Relaxed structures: amorphous B53Zn29Mg18 oxide

A learned potential made each cell by melting and quenching, and DFT then relaxed it at 0 K.

A cell of the glass, with its volume free (B24Mg8O57Zn13), relaxed in r2SCAN+rVV10:
102
Lattice="10.0751 0 0 0 10.0751 0 0 0 10.0751" pbc="T T T"
B 6.054 4.491 0.014
O 6.246 5.88 0.097
Mg 4.918 0.023 0.244
O 1.997 4.263 0.31
O 4.797 4.065 0.398
O 0.438 8.189 0.569
O 6.971 0.249 0.698
B 4.178 2.842 0.765
Zn 8.651 2.783 1.094
O 3.162 6.813 1.148
B 0.982 0.991 1.249
O 7.186 7.593 1.317
Mg 2.255 8.626 1.293
O 9.014 4.65 1.358
B 6.559 6.419 1.391
Zn 9.025 7.816 1.805
O 1.973 0.378 1.932
O 0.046 1.749 1.859
B 7.051 0.754 1.99
O 3.706 2.666 2.015
O 4.609 9.682 2.183
O 7.275 2.047 2.301
Zn 2.353 4.109 2.347
B 9.846 5.042 2.41
O 6.164 5.626 2.424
B 2.966 6.614 2.498
O 9.917 6.345 2.756
Mg 3.452 0.99 3.124
O 0.551 4.096 3.108
B 5.563 9.214 3.052
O 6.759 9.992 3.067
O 3.273 5.528 3.225
O 2.414 7.734 3.164
O 9.495 9.119 3.207
Zn 0.343 2.218 3.7
B 6.299 5.291 3.736
Mg 0.606 7.676 4.013
O 5.438 8.258 3.995
O 5.693 4.09 4.126
Zn 7.032 1.879 4.301
B 9.009 9.734 4.309
O 8.984 1.076 4.493
O 4.957 1.922 4.603
O 7.087 5.948 4.629
O 1.933 1.491 4.708
Mg 3.654 7.717 4.749
B 4.823 3.291 4.809
O 3.347 9.717 4.922
B 2.04 0.108 5.035
Mg 6.824 8.006 5.412
O 8.464 9.003 5.358
O 1.043 9.365 5.351
O 0.158 6.743 5.69
O 3.907 3.756 5.759
Zn 7.687 4.725 5.978
Zn 4.585 0.597 6.115
O 7.427 2.692 6.068
O 0.342 3.388 6.074
O 2.469 6.783 6.228
Zn 9.16 1.809 6.347
Mg 2.136 2.615 6.404
B 1.188 6.279 6.413
O 4.727 6.92 6.448
O 6.156 9.667 6.603
Zn 9.782 8.523 6.651
B 5.867 6.267 6.915
B 0.015 4.371 6.962
O 5.811 4.876 6.989
B 4.47 4.216 7.091
B 3.514 6.518 7.206
O 6.984 6.937 7.181
O 1.02 5.263 7.338
O 8.839 4.523 7.496
O 3.345 1.074 7.552
O 0.174 1.136 7.732
O 3.618 5.164 7.733
B 6.697 9.96 7.78
Zn 6.73 2.858 7.898
O 4.718 3.032 7.873
O 0.61 8.397 8.281
O 2.381 2.943 8.429
O 3.313 7.283 8.42
Zn 1.822 9.968 8.448
B 3.666 2.201 8.453
O 6.399 1.013 8.582
O 7.76 9.425 8.553
B 10.006 1.616 9.051
B 3.995 8.288 9.068
Mg 7.137 7.555 9.158
O 5.327 8.443 9.185
O 0.198 3.124 9.282
O 9.044 6.926 9.253
B 1.538 3.452 9.403
B 0.024 7.818 9.398
B 7.577 0.558 9.478
O 8.622 1.489 9.55
Zn 8.935 4.993 9.452
O 7.078 3.758 9.611
O 3.208 9.234 9.696
Zn 3.292 5.593 9.75
O 0.911 0.918 9.921
O 4.059 1.85 9.865

A cell of the glass, with its volume free (B24Mg8O57Zn13), relaxed in r2SCAN+rVV10:
102
Lattice="10.3928 0 0 0 10.3928 0 0 0 10.3928" pbc="T T T"
B 0.802 1.892 0.017
O 10.186 2.813 0.042
Zn 4.813 6.658 0.079
O 2.085 2.203 0.349
Zn 0.156 4.635 0.326
B 4.524 9.157 0.299
O 3.813 10.311 0.37
O 7.58 0.616 0.467
Mg 8.311 2.554 0.457
B 8.408 9.877 0.735
O 5.055 2.325 0.797
O 2.147 5.279 0.831
O 7.556 4.241 1.029
O 9.682 6.173 0.951
Zn 7.758 6.157 1.074
O 0.573 8.429 1.41
O 5.273 8.89 1.457
B 3.313 5.113 1.625
Mg 5.253 0.506 1.671
B 4.881 3.253 1.75
O 4.09 6.196 1.83
O 9.248 10.088 1.806
B 0.196 9.607 1.946
O 3.606 3.83 1.986
Zn 2.343 1.607 2.238
B 7.283 3.777 2.322
O 7.941 2.449 2.423
O 5.845 3.669 2.649
Zn 0.137 6.792 2.574
O 1.01 0.027 2.721
O 6.711 6.678 2.658
O 0.856 2.838 2.974
Mg 4.914 7.665 2.964
O 3.984 1.074 3.132
O 6.298 1.021 3.417
B 7.573 1.562 3.386
O 7.781 4.68 3.455
B 6.804 5.718 3.6
O 0.356 5.094 3.737
B 0.984 3.885 3.848
Zn 0.055 1.271 3.864
B 4.987 1.445 3.961
O 10.233 7.946 4.111
O 3.199 8.49 4.227
O 8.541 1.316 4.318
O 5.984 5.623 4.711
O 5.452 8.439 4.725
Zn 1.436 8.895 4.738
B 9.083 7.982 4.861
O 1.71 3.559 4.996
Zn 9.151 5.055 4.961
B 4.215 8.957 5.036
O 4.925 2.129 5.103
Zn 5.97 3.736 5.075
O 8.353 6.88 5.169
O 8.653 9.238 5.27
O 1.071 0.418 5.537
B 8.287 1.674 5.769
Mg 6.497 7.24 5.831
O 7.684 2.981 5.863
B 2.426 4.023 6.034
O 4.062 9.878 6.055
B 7.751 9.629 6.23
O 7.419 0.594 6.322
B 10.382 0.528 6.411
O 9.609 1.646 6.358
O 2.67 5.323 6.358
Mg 2.782 0.855 6.611
O 1.093 8.03 6.693
O 2.945 2.984 6.832
O 9.814 5.138 6.819
O 7.021 8.8 7.024
Mg 5.606 0.12 7.124
O 5.191 3.827 7.221
Zn 1.066 6.166 7.242
B 4.268 2.83 7.295
O 10.115 9.932 7.317
Zn 4.196 5.573 7.505
O 5.898 6.457 7.576
B 0.566 8.856 7.6
Zn 7.127 3.264 7.675
B 9.047 5.76 7.774
O 4.475 1.622 7.871
O 7.788 5.114 8.108
O 2.102 0.483 8.394
O 9.352 6.886 8.413
B 6.773 6.001 8.514
O 6.282 0.018 8.964
O 0.898 8.88 8.977
O 7.432 2.152 9.139
O 1.25 5.464 9.095
Mg 6.728 8.514 9.081
B 1.209 10.269 9.183
O 3.658 5.49 9.374
B 7.046 0.918 9.542
O 4.679 8.351 9.594
Zn 3.586 1.442 9.664
B 2.377 5.429 9.826
O 6.712 6.497 9.784
O 0.459 0.563 10.109
Mg 10.027 7.726 10.118
O 8.323 8.79 10.347

A cell of the glass, with its volume free (B24Mg8O57Zn13), relaxed in r2SCAN+rVV10:
102
Lattice="10.3198 0 0 0 10.3198 0 0 0 10.3198" pbc="T T T"
B 7.719 3.889 0.054
O 5.795 0.267 0.202
O 3.427 0.877 0.294
B 5.093 6.393 0.29
O 4.464 7.611 0.278
B 1.02 5.6 0.62
O 1.528 6.846 0.607
B 4.658 0.662 0.793
B 2.173 3.641 0.822
O 7.9 5.003 0.839
O 1.327 2.57 1.049
O 7.625 8.364 1.046
O 10.245 5.123 1.299
O 0.804 8.925 1.29
Zn 7.412 10.249 1.259
O 5.384 5.804 1.443
Zn 9.824 2.822 1.548
O 3.301 3.767 1.524
B 8.922 5.546 1.583
B 4.258 8.115 1.556
B 1.604 7.858 1.728
O 9.044 0.892 2.021
O 2.981 8.322 2.017
Mg 2.89 1.87 2.063
O 4.634 0.899 2.233
Mg 6.705 7.062 2.393
O 5.217 8.479 2.437
O 8.597 6.32 2.618
Zn 0.25 10.145 2.558
O 6.887 1.143 2.813
Mg 4.44 4.954 2.917
O 1.175 7.229 2.989
O 8.537 2.93 3.12
B 8.293 1.485 3.171
O 1.998 0.521 3.321
B 5.63 0.888 3.263
Mg 3.775 9.461 3.504
O 2.728 5.511 3.909
B 1.691 6.366 3.926
O 9.533 9.133 3.884
O 5.11 3.406 3.986
O 5.973 6.146 3.98
Zn 9.579 7.18 4.019
O 2.906 2.491 4.137
O 0.202 3.452 4.227
B 9.175 3.529 4.266
O 5.168 0.406 4.421
B 2.247 1.301 4.43
O 8.635 0.951 4.48
B 8.928 9.978 4.728
B 4.08 3.017 4.787
O 0.802 6.306 5.046
B 6.572 6.352 5.144
O 8.369 4.116 5.193
O 7.735 7.307 5.15
Zn 1.528 4.3 5.254
O 3.207 9.093 5.378
Zn 6.287 3.861 5.59
O 2.053 0.844 5.69
B 2.074 9.745 5.79
B 7.506 8.448 5.894
O 8.503 9.44 5.983
O 4.113 3.249 6.091
Zn 4.857 9.855 6.2
O 6.242 5.782 6.336
O 1.008 9.099 6.264
O 6.342 8.624 6.498
Zn 1.305 7.174 6.702
O 6.996 2.783 7.073
Zn 8.749 3.932 7.09
O 1.585 4.134 7.187
O 5.348 0.998 7.495
Zn 9.849 9.503 7.465
B 6.679 1.569 7.577
Zn 3.905 2.289 7.737
O 10.106 2.633 7.697
B 1.117 2.916 7.721
Mg 5.844 7.093 7.789
O 2.849 6.863 7.851
O 10.111 7.44 7.923
O 4.469 8.605 8.091
O 7.534 0.757 8.265
O 2.052 2.069 8.291
O 8.735 5.43 8.265
Zn 2.823 5.041 8.439
B 3.212 8.154 8.366
B 9.251 6.586 8.601
O 4.309 3.861 8.845
Mg 6.019 9.767 8.752
O 2.23 8.894 8.931
Mg 9.144 1.541 9.006
O 7.093 8.111 9.024
O 10.237 10.255 9.166
B 5.436 4.4 9.335
Zn 1.924 0.453 9.382
O 5.414 5.835 9.364
O 6.498 3.682 9.751
Mg 0.487 8.384 9.781
O 9.061 7.165 9.924
B 7.871 7.899 10.106
O 1.747 4.649 10.206
O 8.645 2.903 10.305

A cell of the glass, with its volume free (B24Mg8O57Zn13), relaxed in r2SCAN+rVV10:
102
Lattice="10.355 0 0 0 10.355 0 0 0 10.355" pbc="T T T"
Mg 1.533 8.566 0.373
O 8.84 1.861 0.738
O 7.646 3.926 0.743
B 3.771 10.302 0.734
O 5.524 7.59 1.03
Zn 6.674 5.641 1.077
B 5.874 8.879 1.214
O 4.976 9.934 1.222
O 10.098 8.707 1.323
O 3.253 1.097 1.354
B 7.991 2.79 1.37
O 2.171 7.104 1.503
Zn 8.432 7.8 1.478
O 7.163 9.233 1.519
O 0.144 5.804 1.6
O 1.241 10.337 1.648
B 1.944 1.14 1.74
Mg 4.029 6.837 1.985
B 10.31 9.866 1.989
B 1.214 6.499 2.235
O 1.493 2.331 2.259
Zn 7.632 0.466 2.445
O 5.191 5.301 2.437
O 3.229 4.002 2.481
O 7.593 2.392 2.624
B 9.5 5.388 2.566
O 8.414 6.205 2.725
O 9.54 0.114 2.893
B 2.575 2.893 2.899
B 4.553 4.254 2.938
O 9.798 4.312 3.337
O 1.171 6.525 3.594
O 3.904 7.683 3.81
O 5.034 3.41 3.932
O 2.999 2.174 4.023
Zn 8.911 2.733 4.033
O 6.821 0.059 4.238
O 6.275 8.042 4.193
B 7.193 9.122 4.439
B 4.235 2.51 4.559
Mg 7.945 6.674 4.597
B 4.977 7.816 4.591
O 8.432 8.668 4.717
Zn 0.594 5.087 4.834
Zn 2.137 7.631 4.838
Zn 9.873 10.039 4.818
O 10.019 1.61 5.203
O 6.694 5.359 5.321
O 2.186 4.144 5.42
O 1.185 9.191 5.469
Zn 6.633 1.362 5.64
O 4.679 1.89 5.697
Mg 1.438 2.319 5.707
O 7.695 3.108 5.673
O 9.439 5.898 5.672
O 4.769 7.648 5.997
B 7.126 4.321 6.113
O 4.718 9.97 6.142
O 2.549 0.746 6.267
B 2.786 5.03 6.3
O 2.159 6.279 6.383
B 3.984 0.82 6.503
B 4.164 8.806 6.525
B 1.794 9.822 6.601
Mg 9.075 2.142 6.897
Mg 5.514 5.919 6.86
O 7.809 0.604 7
O 3.895 4.721 7.036
B 9.277 6.258 6.96
O 0.328 3.349 7.128
O 2.933 8.803 7.127
O 8.671 7.407 7.331
O 6.912 4.54 7.45
O 0.944 10.142 7.7
O 4.126 1.096 7.92
O 9.753 5.437 7.999
B 0.129 4.271 8.068
Zn 9.909 8.848 8.139
B 7.434 0.046 8.2
Zn 2.328 7.137 8.166
O 5.561 7.157 8.463
B 5.314 1.378 8.616
O 6.218 0.361 8.765
Mg 2.34 0.75 8.813
O 8.697 2.509 8.81
Zn 7.379 7.626 8.867
O 8.206 9.483 8.858
Mg 4.016 4.016 8.982
O 5.439 2.597 9.134
Zn 7.059 3.719 9.192
O 0.752 7.641 9.186
B 4.876 6.3 9.308
O 2.558 2.723 9.352
O 0.671 4.2 9.364
O 3.507 6.226 9.357
B 1.271 2.949 9.552
O 0.446 1.848 9.783
O 5.497 5.175 9.842
B 9.394 2.07 9.858
Zn 10.008 6.209 9.954
O 3.037 9.727 10.1
O 8.144 6.619 10.321

A cell of the glass, with its volume free (B22Mg8O54Zn13), relaxed in r2SCAN+rVV10:
97
Lattice="10.3282 0 0 0 10.3282 0 0 0 10.3282" pbc="T T T"
Zn 3.621 2.805 0.037
O 8.151 6.693 0.096
O 8.894 8.858 0.249
O 5.7 0.087 0.344
O 3.078 8.335 0.42
B 8.711 10.186 0.547
B 6.437 3.647 0.633
Zn 8.887 4.892 0.696
O 5.296 2.989 1.035
O 3.144 5.211 1.005
O 2.577 0.147 1.18
B 2.336 9.079 1.292
O 7.031 4.603 1.39
Mg 10.184 7.538 1.404
O 2.293 2.438 1.484
O 9.356 0.327 1.648
Zn 7.207 6.573 1.801
O 5.604 7.6 1.837
Mg 5.739 1.272 1.914
O 10.111 5.511 2.002
Zn 4.344 6.181 1.992
B 2.243 1.178 2.061
O 1.373 8.592 2.081
Zn 2.48 4.119 2.435
B 8.732 0.779 2.825
O 7.452 1.231 2.846
B 5.412 8.482 2.849
O 4.168 9.06 2.97
B 10.182 4.754 3.126
O 9.394 8.129 3.151
O 1.992 0.898 3.377
O 7.809 6.4 3.577
Mg 0.53 9.519 3.619
O 4.796 0.932 3.678
O 9.242 3.938 3.672
O 1.119 4.794 3.757
O 4.84 5.572 3.79
O 6.362 8.816 3.777
O 9.542 0.683 3.924
B 4.133 10.111 3.894
O 3.578 3.556 3.961
B 4.799 4.167 4.003
B 8.799 7.277 4.011
O 5.964 3.497 4.206
Zn 7.53 4.646 4.352
Mg 6.544 1.597 4.594
Zn 9.769 2.349 4.826
Zn 2.816 1.987 4.892
B 1.354 4.374 5.117
O 3.612 9.774 5.138
O 1.531 8.558 5.191
B 6.44 8.934 5.165
O 9.159 7.178 5.331
O 1.136 3.06 5.459
Zn 5.16 6.462 5.509
B 2.833 8.652 5.46
O 8.024 2.332 5.695
O 6.547 10.19 5.74
O 1.746 5.339 5.958
Zn 0.613 6.978 6.031
O 6.438 7.838 5.961
O 3.504 7.634 6.169
O 7.127 5.139 6.348
O 3.581 1.656 6.7
B 6.022 4.378 6.73
O 4.776 4.92 6.681
B 7.594 2.705 6.912
Mg 8.095 6.784 6.942
Zn 4.889 0.23 7.059
O 6.253 3.058 7.083
O 9.582 10.206 7.103
Zn 7.741 9.766 7.417
Mg 2.944 5.036 7.509
B 3.7 7.816 7.608
O 9.963 6.525 7.713
B 10.296 0.656 7.793
O 8.491 2.717 7.949
B 3.366 2.049 8.003
O 4.075 9.047 7.99
O 6.379 0.415 8.361
O 0.728 1.404 8.449
O 2.835 3.27 8.411
O 3.436 6.754 8.371
O 7.833 8.099 8.485
O 1.286 5.192 8.816
B 0.408 6.277 8.81
Mg 0.822 3.31 8.876
O 3.776 1.29 9.065
B 8.284 3.124 9.25
B 6.602 0.387 9.695
O 7.013 3.251 9.749
B 8.279 7.879 9.735
Zn 4.012 9.787 9.823
O 9.427 3.483 9.905
O 0.524 7.076 9.919
O 7.927 0.651 10.098
Mg 2.452 6.567 10.079

A cell of the glass, with its volume free (B24Mg8O57Zn13), relaxed in r2SCAN+rVV10:
102
Lattice="10.5527 0 0 0 10.5527 0 0 0 10.5527" pbc="T T T"
O 4.899 4.33 0.053
B 8.521 1.443 0.159
O 4.075 1.571 0.168
B 7.848 5.355 0.561
Zn 4.513 10.349 0.59
O 0.574 0.049 0.799
O 8.849 4.415 0.788
O 8.031 9.227 0.806
O 1.418 8.312 0.985
Zn 1.435 3.676 1.19
B 1.451 9.596 1.224
B 4.559 4.228 1.356
O 8.529 0.957 1.473
O 7.286 6.112 1.517
Mg 6.625 8.023 1.453
B 8.45 10.092 1.677
O 3.205 4.519 1.781
B 9.24 3.901 1.998
O 5.341 9.477 1.97
O 2.559 10.076 1.999
O 10.363 3.087 2.093
O 5.381 3.781 2.341
B 3.046 5.798 2.368
O 4.04 6.659 2.466
O 1.724 6.069 2.748
Mg 3.782 8.53 2.723
B 2.526 0.657 2.891
Mg 10.016 1.184 2.894
O 9.018 9.853 2.96
O 8.529 4.139 3.149
Zn 6.712 5.076 3.067
O 3.699 1.258 3.165
O 1.328 0.898 3.458
O 7.243 8.361 3.594
Zn 5.446 10.533 3.62
Zn 4.251 2.965 3.816
B 8.483 8.807 3.783
B 1.42 6.684 3.958
O 1.11 8.019 4.017
O 6.682 1.142 4.369
Zn 9.85 3.814 4.479
O 4.269 9.198 4.499
O 1.183 3.602 4.616
O 3.355 4.492 4.68
O 6.306 5.909 4.73
O 9.397 8.345 4.725
B 2.03 4.636 4.828
O 9.749 1.73 4.882
B 0.185 8.656 4.87
B 6.597 2.261 5.105
O 1.481 5.921 5.075
Zn 5.793 7.945 5.144
Zn 1.242 1.789 5.235
O 5.592 3.16 5.196
Mg 2.745 9.653 5.647
Mg 4.834 5.101 5.795
Zn 7.707 5.558 5.826
O 0.656 9.523 5.785
B 8.821 1.644 5.901
O 7.744 2.569 5.915
O 9.446 4.922 6.015
O 2.57 0.978 6.318
O 4.357 6.937 6.262
O 7.047 8.493 6.589
O 8.926 0.96 7.055
B 9.686 4.225 7.181
O 3.066 8.684 7.232
O 3.583 2.914 7.316
B 3.823 7.559 7.313
B 7.834 7.776 7.336
Mg 10.045 9.975 7.34
B 3.078 1.634 7.4
O 0.255 3.512 7.384
O 7.574 6.405 7.647
B 4.893 3.281 7.708
O 5.216 4.596 7.667
O 9.117 8.243 7.81
Mg 7.714 2.312 8.095
O 8.607 4.204 8.109
O 5.742 2.334 8.202
B 10.008 7.391 8.517
O 3.041 1.035 8.641
O 4.092 7.078 8.634
B 8.308 5.558 8.662
O 0.72 7.75 8.767
Zn 2.137 9.273 8.789
O 0.591 10.409 8.93
Zn 1.012 3.834 9.023
O 9.556 6.193 8.982
Mg 5.481 5.731 9.281
B 4.454 7.945 9.715
O 7.419 5.448 9.792
B 3.006 1.729 9.861
O 3.705 9.068 9.944
O 9.663 1.318 9.956
B 0.129 0.394 10.07
O 7.476 2 10.106
O 1.92 2.459 10.191
Zn 5.679 2.585 10.181
O 1.249 5.028 10.404
O 5.504 7.495 10.4
Zn 1.085 6.822 10.485
